Relaxed surfaces of SmRu2Si2 (I4/mmm)

Miller indices refer to the conventional cell with roughly a = 4.2 Å, c = 9.7 Å. A slab's termination, or an adsorbate's site, needn't be the most stable one. Unless it was free, the lattice is the bulk crystal's, which may come from another functional.

A (001) slab with Sm beyond the crystal's formula (6 Ru, 6 Si and 4 Sm atoms), relaxed in r2SCAN:
16
Lattice="4.184 0 0 0 4.184 0 0 0 29.9771" pbc="T T F"
Sm 0 0 8.042
Si 2.092 2.092 8.954
Ru 2.092 0 10.132
Ru 0 2.092 10.132
Si 0 0 11.285
Sm 2.092 2.092 12.589
Si 0 0 13.876
Ru 2.092 0 14.989
Ru 0 2.092 14.989
Si 2.092 2.092 16.101
Sm 0 0 17.388
Si 2.092 2.092 18.692
Ru 2.092 0 19.845
Ru 0 2.092 19.845
Si 0 0 21.023
Sm 2.092 2.092 21.935

A (001) slab with Si2Sm2 beyond the crystal's formula (8 Ru, 10 Si and 6 Sm atoms), relaxed in r2SCAN:
24
Lattice="5.9171 0 0 0 5.9171 0 0 0 27.7526" pbc="T T F"
Si 0 0 8.038
Sm 2.959 0 9.104
Sm 0 2.959 9.104
Si 0 0 10.374
Si 2.959 2.959 10.358
Ru 1.484 1.484 11.482
Ru 4.433 1.484 11.482
Ru 1.484 4.433 11.482
Ru 4.433 4.433 11.482
Si 2.959 0 12.597
Si 0 2.959 12.597
Sm 0 0 13.876
Sm 2.959 2.959 13.876
Si 2.959 0 15.156
Si 0 2.959 15.156
Ru 1.484 1.484 16.27
Ru 4.433 1.484 16.27
Ru 1.484 4.433 16.27
Ru 4.433 4.433 16.27
Si 0 0 17.378
Si 2.959 2.959 17.394
Sm 2.959 0 18.648
Sm 0 2.959 18.648
Si 0 0 19.714

A (001) slab (12 Ru, 12 Si and 6 Sm atoms), relaxed in r2SCAN:
30
Lattice="5.9171 0 0 0 5.9171 0 0 0 29.9771" pbc="T T F"
Sm 0 0 8.128
Si 2.959 0 9.062
Si 0 2.959 9.062
Ru 1.501 1.502 10.155
Ru 4.416 1.502 10.155
Ru 1.501 4.415 10.155
Ru 4.416 4.415 10.155
Si 0 0 11.265
Si 2.959 2.959 11.322
Sm 2.959 0 12.564
Sm 0 2.959 12.557
Si 0 0 13.872
Si 2.959 2.959 13.888
Ru 1.479 1.48 14.989
Ru 4.438 1.48 14.989
Ru 1.479 4.437 14.989
Ru 4.438 4.437 14.989
Si 2.959 0 16.105
Si 0 2.959 16.089
Sm 0 0 17.413
Sm 2.959 2.959 17.42
Si 2.959 0 18.712
Si 0 2.959 18.655
Ru 1.457 1.502 19.822
Ru 4.46 1.502 19.822
Ru 1.457 4.415 19.822
Ru 4.46 4.415 19.822
Si 0 0 20.916
Si 2.959 2.959 20.915
Sm 2.959 0 21.849

A (001) slab with Ru2Si4 beyond the crystal's formula (6 Ru, 8 Si and 2 Sm atoms), relaxed in r2SCAN:
16
Lattice="4.184 0 0 0 4.184 0 0 0 29.9771" pbc="T T F"
Si 0 0 8.512
Si 2.092 2.092 9.084
Ru 2.092 0 10.088
Ru 0 2.092 10.088
Si 0 0 11.355
Sm 2.092 2.092 12.567
Si 0 0 13.881
Ru 2.092 0 14.989
Ru 0 2.092 14.989
Si 2.092 2.092 16.096
Sm 0 0 17.41
Si 2.092 2.092 18.622
Ru 2.092 0 19.889
Ru 0 2.092 19.889
Si 0 0 20.893
Si 2.092 2.092 21.465
